Relaxed surfaces of InGaP2 (I-42d)

Miller indices refer to the conventional cell with roughly a = 5.7 Å, c = 11.3 Å. A slab's termination, or an adsorbate's site, needn't be the most stable one. Unless it was free, the lattice is the bulk crystal's, which may come from another functional.

A (110) slab (6 Ga, 6 In and 12 P atoms), relaxed in r2SCAN+rVV10:
24
Lattice="6.9055 0 0 -2.2458 6.5301 0 0 0 24.5863" pbc="T T F"
P 2.386 5.828 6.954
P -0.132 2.398 7.163
Ga 6.631 0.15 7.723
In 2.103 3.442 7.678
Ga -1.04 3.205 9.196
P -1.085 5.58 9.18
In 1.292 6.485 9.182
P 3.626 2.475 9.434
P 0.152 2.5 11.149
Ga 2.405 3.211 11.342
P 2.354 5.581 11.347
In -2.169 6.489 11.325
P 3.477 2.316 13.239
Ga 1.282 6.477 13.244
In -1.046 3.224 13.262
P -0.971 5.765 13.437
P 2.503 5.74 15.152
P 0.038 2.315 15.406
In 2.415 3.22 15.404
Ga -2.163 6.47 15.39
In 3.226 0.177 16.909
Ga 5.508 3.415 16.864
P -1.255 5.663 17.423
P 3.508 2.563 17.632

A (102) slab (12 Ga, 12 In and 24 P atoms), relaxed in r2SCAN+rVV10:
48
Lattice="5.6726 0 0 0 15.9719 0 0 0 24.5395" pbc="T T F"
P 4.247 2.156 6.953
P 4.356 5.99 7.041
P 4.027 13.965 7.071
P 4.135 9.811 7.168
In 5.376 0.024 7.656
Ga 5.37 4.026 7.723
In 5.371 11.933 7.682
Ga 5.372 7.946 7.755
In 2.948 1.99 9.164
In 2.921 5.985 9.16
P 1.492 8.077 9.214
Ga 2.92 9.961 9.192
Ga 2.953 13.949 9.183
P 1.374 3.981 9.327
P 1.657 11.96 9.27
P 1.54 15.847 9.384
P 4.343 14.047 11.131
P 4.492 1.959 11.225
P 4.171 9.947 11.237
Ga 0.084 3.959 11.329
P 4.318 5.839 11.321
In 0.073 7.945 11.342
In 0.096 11.936 11.31
Ga 0.1 15.936 11.293
In 2.909 1.947 13.198
P 1.482 4.053 13.219
Ga 2.92 5.932 13.211
Ga 2.937 9.927 13.246
In 2.933 13.927 13.229
P 1.655 7.932 13.315
P 1.335 15.916 13.302
P 1.507 11.817 13.409
P 4.211 5.911 15.213
P 4.376 10.017 15.156
P 4.328 1.815 15.325
P 4.493 13.904 15.27
Ga 0.084 15.903 15.347
In 0.085 3.907 15.38
In 0.111 7.902 15.376
Ga 0.117 11.915 15.357
Ga 2.536 1.945 16.784
Ga 2.534 5.866 16.817
In 2.54 9.868 16.884
In 2.535 13.931 16.857
P 1.299 0.08 17.371
P 1.52 3.902 17.499
P 1.191 11.899 17.468
P 1.411 7.735 17.587

A (101) slab (12 Ga, 12 In and 24 P atoms), relaxed in r2SCAN+rVV10:
48
Lattice="5.6726 0 0 0 12.5923 0 0 0 29.5332" pbc="T T F"
P 4.965 11.512 7.531
In 1.755 2.854 7.885
P 4.202 6.887 8.292
In 5.457 9.112 8.283
P 0.995 0.136 8.452
Ga 2.999 11.461 9.087
Ga 5.397 5.169 9.331
P 4.331 3.059 9.491
P 1.814 9.461 9.723
Ga 2.953 7.479 10.233
Ga 5.634 1.196 10.356
P 1.503 5.662 10.768
P 4.207 12.06 11.01
In 2.921 3.673 11.548
In 0.091 10.102 11.588
P 1.29 1.848 12.223
P 4.198 8.138 12.167
In 0.081 6.24 12.822
In 2.827 12.581 13.018
P 4.303 4.29 13.608
P 1.444 10.574 13.677
Ga 0.051 2.486 14.139
Ga 2.905 8.758 14.065
P 1.657 6.845 14.701
P 4.493 0.59 14.833
Ga 2.888 4.95 15.394
Ga 0.069 11.27 15.468
P 1.467 3.145 15.925
P 4.281 9.454 15.856
In 5.663 7.447 16.515
In 2.918 1.196 16.711
P 4.126 5.587 17.31
P 1.362 11.89 17.366
In 2.927 9.926 17.945
In 0.085 3.763 17.985
P 1.371 7.968 18.523
P 4.34 1.773 18.765
Ga 2.798 6.239 19.177
Ga 0.116 12.549 19.3
P 4.65 10.567 19.811
P 1.495 4.377 20.042
Ga 2.56 2.266 20.203
Ga 0.163 8.567 20.446
P 3.831 7.299 21.082
P 1.365 0.548 21.241
In 2.621 10.915 21.25
In 4.591 4.582 21.648
P 2.129 8.515 22.002

A (103) slab (16 Ga, 16 In and 32 P atoms), relaxed in r2SCAN+rVV10:
64
Lattice="5.6726 0 0 0 20.3959 0 0 0 26.847" pbc="T T F"
P 2.325 5.889 7.649
P 3.83 0.211 7.661
P 1.497 10.098 7.88
Ga 4.782 18.502 8.224
Ga 2.77 8.168 8.259
P 1.398 14.436 8.427
In 5.009 2.242 8.525
In 2.664 12.248 8.662
P 3.842 4.652 8.829
In 2.975 16.451 8.931
P 1.249 18.45 9.238
In 0.267 6.087 9.275
Ga 2.555 0.002 9.644
P 4.576 8.2 9.655
Ga 0.256 10.099 9.909
P 1.368 2.041 10.153
P 4.651 12.066 10.238
Ga 0.264 14.096 10.499
Ga 2.755 3.913 10.834
P 4.359 15.815 11.037
In 5.643 17.956 11.38
P 1.44 5.699 11.465
In 2.995 7.733 11.649
P 3.966 19.953 11.608
P 1.452 9.725 11.931
In 5.567 1.452 12.18
In 3.084 11.672 12.272
P 1.577 13.721 12.48
P 4.205 3.542 12.658
Ga 3.004 15.529 12.936
Ga 5.634 5.353 13.248
P 1.662 17.511 13.225
P 4.498 7.362 13.622
Ga 2.798 19.519 13.599
Ga 0.168 9.343 13.911
P 1.369 0.935 14.189
P 4.414 11.152 14.367
In 0.247 13.201 14.575
In 2.731 3.025 14.667
P 4.288 15.148 14.916
P 1.13 4.92 15.239
In 0.159 17.14 15.197
P 4.276 19.174 15.382
In 2.806 6.917 15.467
P 1.523 9.057 15.81
Ga 5.591 0.563 16.013
Ga 3.1 10.777 16.348
P 1.815 12.807 16.609
P 4.205 2.436 16.694
Ga 3.093 14.774 16.938
Ga 5.391 4.475 17.203
P 1.739 16.673 17.192
P 4.085 6.423 17.609
In 3.103 18.786 17.572
In 0.139 8.421 17.916
P 1.006 20.22 18.018
In 5.5 12.625 18.185
In 2.173 2.234 18.322
P 4.235 10.436 18.42
Ga 1.945 6.371 18.623
Ga 5.606 16.705 18.588
P 4.333 14.774 18.967
P 0.994 4.265 19.186
P 5.161 18.984 19.198
